Relaxed structures from a DFT study of an adlayer of NH2 on Si-terminated CoSi2(111)

They can include metastable forms and reference structures, such as a clean host or a free molecule. Learned potentials proposed many of the starting structures, and made any amorphous part.

A slab (Co36H36N18Si72), relaxed in rev-vdW-DF2 with the first 54 atoms held:
162
Lattice="11.3475 0 0 -5.6737 9.8272 0 0 0 27.5" pbc="T T F"
Si 0 2.184 6
Si 3.783 2.184 6
Si 7.565 2.184 6
Si -1.891 5.46 6
Si 1.891 5.46 6
Si 5.674 5.46 6
Si -3.782 8.735 6
Si 0 8.735 6
Si 3.783 8.735 6
Co 1.891 1.092 6.772
Co 5.674 1.092 6.772
Co 9.456 1.092 6.772
Co 0 4.368 6.772
Co 3.783 4.368 6.772
Co 7.565 4.368 6.772
Co -1.891 7.643 6.772
Co 1.891 7.643 6.772
Co 5.674 7.643 6.772
Si 0 0 7.544
Si 3.783 0 7.544
Si 7.565 0 7.544
Si -1.891 3.276 7.544
Si 1.891 3.276 7.544
Si 5.674 3.276 7.544
Si -3.783 6.552 7.544
Si 0 6.552 7.544
Si 3.783 6.552 7.544
Si 1.891 1.092 9.088
Si 5.674 1.092 9.088
Si 9.456 1.092 9.088
Si 0 4.368 9.088
Si 3.783 4.368 9.088
Si 7.565 4.368 9.088
Si -1.891 7.643 9.088
Si 1.891 7.643 9.088
Si 5.674 7.643 9.088
Co 0 0 9.861
Co 3.783 0 9.861
Co 7.565 0 9.861
Co -1.891 3.276 9.861
Co 1.891 3.276 9.861
Co 5.674 3.276 9.861
Co -3.783 6.552 9.861
Co 0 6.552 9.861
Co 3.783 6.552 9.861
Si 0 2.184 10.633
Si 3.783 2.184 10.633
Si 7.565 2.184 10.633
Si -1.891 5.46 10.633
Si 1.891 5.46 10.633
Si 5.674 5.46 10.633
Si -3.782 8.735 10.633
Si 0 8.735 10.633
Si 3.783 8.735 10.633
Si 7.575 0.008 12.186
Si -1.832 3.283 12.18
Si 1.927 3.262 12.182
Si 5.711 3.276 12.188
Si -3.766 6.521 12.196
Si 0.019 6.528 12.187
Si 3.801 6.508 12.192
Si -5.659 9.823 12.196
Si -1.908 9.799 12.183
Co 3.823 2.166 12.893
Co 7.622 2.218 12.926
Co 1.907 5.436 12.95
Co -0.018 8.724 12.908
Co 3.78 8.704 12.903
Co 0.048 2.207 12.961
Co -1.863 5.446 12.952
Co 5.689 5.438 12.977
Co -3.799 8.701 12.96
Si 5.735 1.107 13.722
Si 9.509 1.068 13.717
Si 1.866 7.636 13.721
Si 1.931 1.067 13.753
Si 3.767 4.335 13.807
Si 7.601 4.385 13.845
Si -1.903 7.621 13.792
Si 5.656 7.618 13.798
Si 0.021 4.387 13.856
Si 3.857 2.127 15.149
Si 7.689 2.204 15.213
Si -0.081 8.746 15.178
Si 3.734 8.706 15.183
Si 0.095 2.223 15.262
Si 5.69 5.392 15.258
Si -1.864 5.467 15.275
Si 1.903 5.512 15.26
Si -3.848 8.633 15.276
Co 2.009 1.001 16.037
Co 9.543 1.013 15.983
Co 5.903 1.087 15.992
Co 1.796 7.677 16.026
Co 3.693 4.253 16.125
Co -1.886 7.705 16.107
Co 5.578 7.681 16.127
Co 0.043 4.295 16.215
Co 7.559 4.394 16.202
Si 0.142 0.002 16.78
Si 2.033 9.755 16.765
Si -2.104 9.672 17.145
Si 6.138 2.987 17.172
Si 1.873 3.672 17.25
Si 6.982 6.309 17.246
Si 0.005 7.275 17.244
H 3.963 2.212 17.504
H 4.792 5.786 17.527
N 4.401 3.126 17.62
N 3.808 5.529 17.633
N 5.143 0.501 17.713
N 1.818 1.973 17.727
Si 2.948 7.08 17.741
N 9.392 1.78 17.776
Si -1.153 3.358 17.757
N -0.1 5.571 17.805
N -2.861 7.113 17.766
N 8.64 4.222 17.921
N 4.507 7.924 17.852
H 0.879 1.931 18.116
H 8.424 1.951 18.072
H 4.198 8.872 18.093
H -0.067 9.549 18.208
H 5.025 1.199 18.45
H -2.673 5.096 18.438
H -0.918 5.54 18.424
H -2.245 6.582 18.388
H -3.053 7.937 18.374
H 9.8 1.126 18.451
H 2.416 1.626 18.49
H 3.682 5.005 18.505
H 0.668 5.388 18.466
H 4.147 3.444 18.566
H 8.094 3.635 18.578
H 5.076 7.562 18.631
N 2.164 9.683 18.583
N 0.197 0.119 18.69
N -2.678 9.555 18.899
N 6.687 2.743 18.966
N 2.111 4.111 19.04
N 6.512 5.997 19.009
N -0.116 7.907 18.986
H 1.397 9.104 18.956
H 7.816 0.726 19.12
H -3.687 9.633 19.112
H 0.204 0.993 19.225
H 5.647 5.572 19.341
H -1.062 8.1 19.326
H 5.385 9.277 19.281
H 6.248 1.985 19.495
N -0.622 3.194 19.498
H 6.52 3.607 19.501
H 2.04 5.043 19.472
N 2.539 6.923 19.521
H 1.623 3.439 19.632
H 0.377 7.302 19.65
H 6.863 6.648 19.716
H -2.084 9.824 19.684
H 2.376 7.84 19.941
H -0.222 3.997 19.985
H 3.342 6.533 20.03
H -1.397 2.847 20.075

A slab (Co36H38N19Si72), relaxed in rev-vdW-DF2 with the first 54 atoms held:
165
Lattice="11.3475 0 0 -5.6737 9.8272 0 0 0 27.5" pbc="T T F"
Si 0 2.184 6
Si 3.783 2.184 6
Si 7.565 2.184 6
Si -1.891 5.46 6
Si 1.891 5.46 6
Si 5.674 5.46 6
Si -3.782 8.735 6
Si 0 8.735 6
Si 3.783 8.735 6
Co 1.891 1.092 6.772
Co 5.674 1.092 6.772
Co 9.456 1.092 6.772
Co 0 4.368 6.772
Co 3.783 4.368 6.772
Co 7.565 4.368 6.772
Co -1.891 7.643 6.772
Co 1.891 7.643 6.772
Co 5.674 7.643 6.772
Si 0 0 7.544
Si 3.783 0 7.544
Si 7.565 0 7.544
Si -1.891 3.276 7.544
Si 1.891 3.276 7.544
Si 5.674 3.276 7.544
Si -3.783 6.552 7.544
Si 0 6.552 7.544
Si 3.783 6.552 7.544
Si 1.891 1.092 9.088
Si 5.674 1.092 9.088
Si 9.456 1.092 9.088
Si 0 4.368 9.088
Si 3.783 4.368 9.088
Si 7.565 4.368 9.088
Si -1.891 7.643 9.088
Si 1.891 7.643 9.088
Si 5.674 7.643 9.088
Co 0 0 9.861
Co 3.783 0 9.861
Co 7.565 0 9.861
Co -1.891 3.276 9.861
Co 1.891 3.276 9.861
Co 5.674 3.276 9.861
Co -3.783 6.552 9.861
Co 0 6.552 9.861
Co 3.783 6.552 9.861
Si 0 2.184 10.633
Si 3.783 2.184 10.633
Si 7.565 2.184 10.633
Si -1.891 5.46 10.633
Si 1.891 5.46 10.633
Si 5.674 5.46 10.633
Si -3.782 8.735 10.633
Si 0 8.735 10.633
Si 3.783 8.735 10.633
Si 7.563 0.001 12.182
Si 1.941 3.261 12.184
Si 5.684 3.283 12.183
Si 9.46 3.265 12.184
Si 3.795 6.524 12.17
Si 7.576 6.521 12.192
Si 0.06 6.558 12.185
Si -1.854 9.811 12.194
Si 5.653 9.804 12.184
Co 0.017 2.182 12.899
Co -1.831 5.455 12.904
Co -3.785 8.719 12.892
Co 3.755 8.684 12.936
Co 3.828 2.169 12.969
Co 7.552 2.197 12.952
Co 1.94 5.431 12.958
Co 5.663 5.442 12.974
Co 0.042 8.742 13.015
Si 1.917 1.079 13.694
Si 9.436 1.083 13.677
Si -1.854 7.634 13.719
Si 0.059 4.367 13.757
Si 7.609 4.392 13.754
Si 5.678 7.61 13.789
Si 5.699 1.105 13.858
Si 3.809 4.36 13.868
Si 1.863 7.576 13.853
Si -0.04 2.235 15.138
Si -3.716 8.691 15.131
Si 3.795 2.179 15.246
Si -1.71 5.485 15.188
Si 3.693 8.59 15.183
Si 7.519 2.27 15.285
Si 1.926 5.426 15.275
Si 5.672 5.398 15.297
Si 0.078 8.8 15.33
Co 9.435 1.054 15.946
Co 1.846 1.1 15.995
Co 7.753 4.522 16.018
Co -1.893 7.598 16.016
Si 11.319 0.021 16.131
Co 0.075 4.205 16.134
Co 5.724 7.722 16.141
Co 5.696 1.146 16.254
Co 3.872 4.295 16.274
Co 1.813 7.605 16.285
Si 9.483 3.2 16.693
Si 3.751 0.529 17.105
Si 5.468 3.139 17.321
Si -3.071 6.25 17.282
Si -0.126 7.079 17.26
H 3.621 8.13 17.362
N -2.396 8.688 17.55
N 6.933 4.082 17.73
N -0.195 5.361 17.741
Si 4.032 5.977 17.736
N 6.793 7.103 17.744
N 4.491 7.681 17.69
H -3.398 8.811 17.704
N 8.997 0.57 17.815
Si 1.021 3.072 17.784
H 1.79 5.498 17.761
Si 2.021 9.19 17.849
N 1.086 1.303 17.949
N 2.79 3.487 17.911
N 2.311 6.344 17.964
N 6.338 0.461 18.07
H -1.136 5.2 18.123
H 8.65 1.405 18.309
H 3.2 2.611 18.274
H 7.589 3.517 18.3
H 6.21 6.453 18.298
H 9.801 0.253 18.392
H 6.543 4.799 18.356
H -4.476 7.853 18.444
H -1.896 8.408 18.421
H 0.323 0.776 18.507
N 9.308 3.073 18.525
H 4.888 8.201 18.535
H -0.087 9.746 18.518
H 1.898 1.149 18.588
H 0.362 5.17 18.593
H 6.465 1.248 18.727
H 2.854 4.106 18.731
N 3.617 0.906 18.931
H 2.042 6.728 18.884
H -1.369 2.454 18.985
H -2.053 3.979 19.02
N -0.347 7.662 19.013
N -2.628 5.86 19.055
N 5.358 2.891 19.224
H 4.434 1.323 19.381
N 4.783 5.746 19.354
H 3.341 0.098 19.495
N 0.77 3.589 19.53
H -2.291 6.701 19.533
H 0.506 8.045 19.452
H 7.87 5.601 19.568
H -0.547 6.846 19.597
N 2.233 8.663 19.596
H 6.078 3.401 19.737
N 5.413 9.412 19.684
H 4.498 2.961 19.771
H 3.186 8.365 19.832
H 4.693 4.873 19.865
H -0.154 3.566 19.959
H 4.722 6.551 19.986
H -5.013 9.354 20.142
H 1.395 3.071 20.156
H 2.022 9.438 20.234
H 4.792 9.675 20.461

A slab (Co36H38N19Si72), relaxed in rev-vdW-DF2 with the first 54 atoms held:
165
Lattice="11.3475 0 0 -5.6737 9.8272 0 0 0 27.5" pbc="T T F"
Si 0 2.184 6
Si 3.783 2.184 6
Si 7.565 2.184 6
Si -1.891 5.46 6
Si 1.891 5.46 6
Si 5.674 5.46 6
Si -3.782 8.735 6
Si 0 8.735 6
Si 3.783 8.735 6
Co 1.891 1.092 6.772
Co 5.674 1.092 6.772
Co 9.456 1.092 6.772
Co 0 4.368 6.772
Co 3.783 4.368 6.772
Co 7.565 4.368 6.772
Co -1.891 7.643 6.772
Co 1.891 7.643 6.772
Co 5.674 7.643 6.772
Si 0 0 7.544
Si 3.783 0 7.544
Si 7.565 0 7.544
Si -1.891 3.276 7.544
Si 1.891 3.276 7.544
Si 5.674 3.276 7.544
Si -3.783 6.552 7.544
Si 0 6.552 7.544
Si 3.783 6.552 7.544
Si 1.891 1.092 9.088
Si 5.674 1.092 9.088
Si 9.456 1.092 9.088
Si 0 4.368 9.088
Si 3.783 4.368 9.088
Si 7.565 4.368 9.088
Si -1.891 7.643 9.088
Si 1.891 7.643 9.088
Si 5.674 7.643 9.088
Co 0 0 9.861
Co 3.783 0 9.861
Co 7.565 0 9.861
Co -1.891 3.276 9.861
Co 1.891 3.276 9.861
Co 5.674 3.276 9.861
Co -3.783 6.552 9.861
Co 0 6.552 9.861
Co 3.783 6.552 9.861
Si 0 2.184 10.633
Si 3.783 2.184 10.633
Si 7.565 2.184 10.633
Si -1.891 5.46 10.633
Si 1.891 5.46 10.633
Si 5.674 5.46 10.633
Si -3.782 8.735 10.633
Si 0 8.735 10.633
Si 3.783 8.735 10.633
Si 11.301 0.01 12.177
Si -1.89 3.292 12.184
Si 1.932 3.265 12.178
Si 5.722 3.253 12.189
Si 0.038 6.532 12.187
Si 3.837 6.501 12.182
Si -3.774 6.55 12.175
Si -1.863 9.824 12.187
Si 1.879 9.826 12.178
Co 0 2.226 12.917
Co 3.817 2.186 12.949
Co -1.895 5.478 12.94
Co 3.717 8.69 12.939
Co -3.801 8.753 12.87
Co 7.599 2.167 12.956
Co 1.97 5.421 12.96
Co 5.741 5.398 13.011
Co 0.013 8.713 12.973
Si 5.667 7.621 13.649
Si 1.895 1.094 13.683
Si 9.487 1.074 13.745
Si -1.91 7.674 13.742
Si 5.688 1.097 13.809
Si 0.014 4.42 13.766
Si 1.837 7.569 13.836
Si 3.875 4.347 13.886
Si 7.633 4.324 13.88
Si -3.902 8.725 15.101
Si 3.783 2.158 15.236
Si 0.04 2.323 15.171
Si 2.023 5.393 15.241
Si -1.888 5.568 15.243
Si 3.561 8.705 15.185
Si 7.638 2.114 15.254
Si -0.005 8.738 15.274
Si 5.839 5.318 15.397
Co 1.751 1.061 15.948
Co 5.461 7.591 15.876
Co -2.017 7.816 16.02
Co 9.685 0.981 16.052
Co 5.659 1.105 16.137
Co 0.054 4.473 16.102
Co 4.03 4.287 16.279
Co 7.834 4.329 16.256
Co 1.733 7.546 16.281
Si 3.665 0.14 16.743
Si -5.51 9.576 16.722
Si -1.661 3.14 16.776
Si -0.294 7.305 17.32
H -4.071 7.838 17.285
H 3.642 7.806 17.285
Si 5.457 3.002 17.368
H 1.728 5.483 17.535
N 4.551 7.448 17.648
H 7.641 2.349 17.694
Si 1.173 3.48 17.695
H -1.497 5.331 17.744
N -0.496 5.577 17.696
N -3.211 7.421 17.683
N 1.147 1.735 17.81
H 3.195 2.46 17.793
N 7.158 3.235 17.831
N 2.952 3.455 17.779
N 2.295 6.293 17.803
Si 2.025 9.099 17.831
N 9.065 0.425 17.876
N 6.354 0.423 17.977
Si 7.72 5.722 17.965
Si 4.144 5.786 18.013
H 0.222 1.435 18.119
H 9.827 0.021 18.448
H 8.88 1.3 18.408
H -0.097 9.723 18.399
H 1.845 1.357 18.477
H -2.968 7.957 18.52
H 4.751 7.994 18.483
N 3.445 0.308 18.568
N -1.662 2.923 18.594
H -0.061 5.343 18.601
N -5.268 9.31 18.594
H 6.548 1.145 18.677
H 3.226 3.846 18.69
H 1.899 6.609 18.698
H 7.402 3.534 18.784
N 6.074 5.697 18.803
H 6.251 8.332 18.818
H 4.019 1.084 18.926
N -0.522 7.863 19.048
H -1.807 9.309 19.035
H -4.429 9.76 18.97
H -0.954 2.386 19.09
N 5.127 2.869 19.23
H -2.033 3.666 19.198
H 5.97 4.787 19.289
N 0.967 3.996 19.453
N -2.856 5.381 19.598
H 6.05 6.396 19.56
H -1.152 7.251 19.571
H 0.352 7.985 19.59
N 2.168 8.54 19.566
H 4.251 2.775 19.744
H 5.868 2.49 19.825
H -1.866 5.553 19.771
N 3.733 5.594 19.766
H 2.9 7.867 19.814
H 0.069 3.79 19.89
H 2.759 5.465 20.041
H 1.684 3.604 20.07
H 2.258 9.328 20.215
H 4.344 5.141 20.442
H 7.969 5.689 20.421

A slab (Co36H38N19Si72), relaxed in rev-vdW-DF2 with the first 54 atoms held:
165
Lattice="11.3475 0 0 -5.6737 9.8272 0 0 0 27.5" pbc="T T F"
Si 0 2.184 6
Si 3.783 2.184 6
Si 7.565 2.184 6
Si -1.891 5.46 6
Si 1.891 5.46 6
Si 5.674 5.46 6
Si -3.782 8.735 6
Si 0 8.735 6
Si 3.783 8.735 6
Co 1.891 1.092 6.772
Co 5.674 1.092 6.772
Co 9.456 1.092 6.772
Co 0 4.368 6.772
Co 3.783 4.368 6.772
Co 7.565 4.368 6.772
Co -1.891 7.643 6.772
Co 1.891 7.643 6.772
Co 5.674 7.643 6.772
Si 0 0 7.544
Si 3.783 0 7.544
Si 7.565 0 7.544
Si -1.891 3.276 7.544
Si 1.891 3.276 7.544
Si 5.674 3.276 7.544
Si -3.783 6.552 7.544
Si 0 6.552 7.544
Si 3.783 6.552 7.544
Si 1.891 1.092 9.088
Si 5.674 1.092 9.088
Si 9.456 1.092 9.088
Si 0 4.368 9.088
Si 3.783 4.368 9.088
Si 7.565 4.368 9.088
Si -1.891 7.643 9.088
Si 1.891 7.643 9.088
Si 5.674 7.643 9.088
Co 0 0 9.861
Co 3.783 0 9.861
Co 7.565 0 9.861
Co -1.891 3.276 9.861
Co 1.891 3.276 9.861
Co 5.674 3.276 9.861
Co -3.783 6.552 9.861
Co 0 6.552 9.861
Co 3.783 6.552 9.861
Si 0 2.184 10.633
Si 3.783 2.184 10.633
Si 7.565 2.184 10.633
Si -1.891 5.46 10.633
Si 1.891 5.46 10.633
Si 5.674 5.46 10.633
Si -3.782 8.735 10.633
Si 0 8.735 10.633
Si 3.783 8.735 10.633
Si 3.763 0.008 12.175
Si 7.573 0.033 12.181
Si -1.875 3.272 12.167
Si 1.896 3.276 12.168
Si 5.715 3.278 12.157
Si -3.742 6.512 12.174
Si 0.039 6.53 12.191
Si 3.838 6.508 12.175
Si 5.616 9.812 12.18
Co -3.84 8.707 12.905
Co 0.006 8.749 12.894
Co 3.724 8.677 12.946
Co -0.014 2.192 12.951
Co 3.819 2.233 12.966
Co 7.584 2.238 12.979
Co -1.841 5.424 12.975
Co 5.752 5.427 13.01
Co 1.943 5.455 12.988
Si 1.83 1.062 13.634
Si -1.893 7.636 13.638
Si 9.451 1.07 13.749
Si 3.82 4.424 13.725
Si 5.76 1.075 13.751
Si 0.055 4.368 13.829
Si 1.837 7.61 13.796
Si 5.624 7.618 13.762
Si 7.632 4.382 13.855
Si 3.746 1.89 15.068
Si -0.056 8.723 15.146
Si -3.93 8.69 15.176
Si 3.627 8.686 15.244
Si -0.034 2.216 15.267
Si 7.694 2.335 15.289
Si -1.85 5.366 15.28
Si 2.028 5.428 15.317
Si 5.834 5.473 15.286
Co 1.905 1.037 15.909
Co -1.98 7.71 15.881
Co 9.398 0.979 16.027
H 5.551 3.11 15.988
Co 5.942 0.957 16.118
Co 5.46 7.552 16.126
N 4.528 2.993 16.204
Co 0.128 4.364 16.197
Co 1.699 7.603 16.151
Co 7.648 4.46 16.402
Co 3.937 4.83 16.551
Si -5.624 9.782 16.649
Si -1.82 9.801 16.62
Si -0.245 6.579 16.702
H 4.484 2.516 17.1
Si 2.142 9.684 17.159
Si 7.033 6.424 17.296
Si 3.213 6.665 17.485
N 1.982 2.119 17.575
N -3.004 7.6 17.559
N 9.446 1.95 17.722
Si -1.212 3.555 17.727
H 0.003 8.753 17.69
Si 2.509 3.813 17.839
H -3.526 8.463 17.76
N 0.987 8.497 17.796
N 4.56 7.752 17.891
H 1.028 2.143 17.953
N -2.479 4.712 18.047
N 1.029 4.675 18.023
N 6.018 1.78 18.091
Si 6.505 3.54 18.095
H 4.136 8.657 18.132
H 2.552 1.576 18.243
H -1.948 5.609 18.162
H 1.263 5.664 18.151
H 10.112 1.385 18.284
H 8.575 1.956 18.26
N 5.025 4.485 18.386
H -2.441 7.366 18.382
N 0.218 0.168 18.514
N 3.794 0.183 18.507
H 5.106 1.617 18.55
N -0.67 6.646 18.569
H 1.196 7.937 18.634
H 6.689 1.289 18.713
H 5.331 5.418 18.711
H 5.119 7.399 18.69
H 1.101 0.527 18.87
H 0.528 4.352 18.89
H -0.798 7.597 18.917
N 8.258 0.071 18.994
H 8.421 4.585 18.97
H -2.663 9.561 18.994
H -1.041 9.715 19.019
H 5.612 9.233 19.13
H 4.425 4.198 19.181
N 6.656 6.491 19.153
H -0.055 6.206 19.258
N 2.63 6.609 19.26
H 9.131 0.4 19.407
N -0.668 3.4 19.542
H 7.085 7.322 19.571
H 2.156 9.231 19.634
N 2.837 3.565 19.656
H 2.691 5.702 19.739
H 6.934 5.692 19.736
N 7.144 3.591 19.819
H 3.17 7.263 19.833
H -0.493 2.462 19.913
H 3.354 2.715 19.908
H 7.855 2.897 20.073
H 1.945 3.503 20.162
H -1.22 3.924 20.224
H 6.379 3.483 20.493

A slab (Co36H38N19Si72), relaxed in rev-vdW-DF2 with the first 54 atoms held:
165
Lattice="11.3475 0 0 -5.6737 9.8272 0 0 0 27.5" pbc="T T F"
Si 0 2.184 6
Si 3.783 2.184 6
Si 7.565 2.184 6
Si -1.891 5.46 6
Si 1.891 5.46 6
Si 5.674 5.46 6
Si -3.782 8.735 6
Si 0 8.735 6
Si 3.783 8.735 6
Co 1.891 1.092 6.772
Co 5.674 1.092 6.772
Co 9.456 1.092 6.772
Co 0 4.368 6.772
Co 3.783 4.368 6.772
Co 7.565 4.368 6.772
Co -1.891 7.643 6.772
Co 1.891 7.643 6.772
Co 5.674 7.643 6.772
Si 0 0 7.544
Si 3.783 0 7.544
Si 7.565 0 7.544
Si -1.891 3.276 7.544
Si 1.891 3.276 7.544
Si 5.674 3.276 7.544
Si -3.783 6.552 7.544
Si 0 6.552 7.544
Si 3.783 6.552 7.544
Si 1.891 1.092 9.088
Si 5.674 1.092 9.088
Si 9.456 1.092 9.088
Si 0 4.368 9.088
Si 3.783 4.368 9.088
Si 7.565 4.368 9.088
Si -1.891 7.643 9.088
Si 1.891 7.643 9.088
Si 5.674 7.643 9.088
Co 0 0 9.861
Co 3.783 0 9.861
Co 7.565 0 9.861
Co -1.891 3.276 9.861
Co 1.891 3.276 9.861
Co 5.674 3.276 9.861
Co -3.783 6.552 9.861
Co 0 6.552 9.861
Co 3.783 6.552 9.861
Si 0 2.184 10.633
Si 3.783 2.184 10.633
Si 7.565 2.184 10.633
Si -1.891 5.46 10.633
Si 1.891 5.46 10.633
Si 5.674 5.46 10.633
Si -3.782 8.735 10.633
Si 0 8.735 10.633
Si 3.783 8.735 10.633
Si -1.878 3.277 12.188
Si 1.938 3.262 12.185
Si 5.688 3.267 12.18
Si 3.8 6.516 12.171
Si 7.578 6.521 12.189
Si 0.063 6.562 12.185
Si -1.859 9.814 12.192
Si 1.885 9.825 12.182
Si 5.648 9.815 12.185
Co 0.019 2.191 12.919
Co 7.564 2.19 12.944
Co -1.829 5.475 12.915
Co -3.792 8.719 12.877
Co 3.747 8.683 12.93
Co 3.822 2.17 12.97
Co 1.943 5.432 12.962
Co 5.676 5.425 12.96
Co 0.033 8.745 13.018
Si 1.92 1.079 13.7
Si 9.444 1.081 13.695
Si -1.859 7.65 13.734
Si 0.058 4.378 13.776
Si 7.624 4.382 13.757
Si 5.667 7.6 13.758
Si 5.696 1.111 13.854
Si 3.812 4.353 13.87
Si 1.854 7.576 13.856
Si -3.739 8.682 15.097
Si 0.001 2.256 15.173
Si -1.72 5.519 15.195
Si 3.675 8.593 15.178
Si 3.796 2.165 15.267
Si 7.561 2.228 15.263
Si 1.942 5.431 15.282
Si 5.701 5.373 15.266
Si 0.059 8.796 15.337
Co 9.464 1.035 15.972
Co 1.862 1.053 16.002
Co 7.803 4.462 16.021
Co -1.948 7.656 16.055
Co 5.704 7.686 16.092
Si 5.655 9.814 16.096
Co 5.7 1.158 16.233
Co 0.063 4.26 16.16
Co 3.904 4.321 16.269
Co 1.783 7.623 16.287
Si -1.82 3.161 16.727
Si 3.755 0.325 17.095
Si 5.474 3.152 17.307
Si -3.038 6.208 17.303
Si -0.185 7.172 17.284
H 3.613 8.08 17.35
N 4.489 7.619 17.645
N -2.704 8.592 17.632
H -3.715 8.762 17.607
N 7.012 3.958 17.735
H 1.722 5.514 17.747
N 6.707 6.863 17.659
Si 1.056 3.126 17.786
N -0.22 5.447 17.774
Si 3.952 5.95 17.795
N 9.136 0.446 17.858
N 2.833 3.459 17.854
H 6.125 6.05 17.878
N 2.244 6.367 17.929
Si 2.018 9.194 17.889
N 6.547 0.719 18.042
N 1.175 1.358 17.964
H 3.262 2.541 18.012
H -1.149 5.2 18.128
H 7.645 3.313 18.241
H 9.95 0.045 18.363
H 8.911 1.282 18.416
H 0.43 0.79 18.458
H 7.06 1.497 18.467
H 6.773 4.629 18.475
H 6.624 7.456 18.502
H 4.926 8.118 18.483
H 1.989 1.175 18.578
N 9.361 3.025 18.566
H 0.338 5.268 18.627
H -2.414 8.261 18.56
H 5.734 0.544 18.652
H 2.999 3.915 18.758
N 3.844 0.7 18.89
H 2.017 6.78 18.852
H -1.242 2.503 19.034
H -2.11 3.935 19.046
N -0.425 7.779 18.979
N -2.607 5.891 19.055
H -0.652 8.767 19.128
N 5.163 2.965 19.177
H 4.218 1.593 19.294
H -1.857 6.51 19.412
N 0.846 3.671 19.524
H 5.092 3.93 19.536
N 4.492 5.734 19.521
H 3.291 0.167 19.565
H 0.36 7.569 19.604
N 2.207 8.604 19.615
N 5.616 9.176 19.636
H 5.99 2.587 19.654
H -3.41 5.961 19.686
H 4.78 6.628 19.941
H 3.186 8.533 19.911
H -0.074 3.731 19.96
H -4.765 9.139 19.989
H 1.446 3.148 20.169
H 3.828 5.302 20.17
H 1.732 9.191 20.305
H 5.076 9.403 20.483
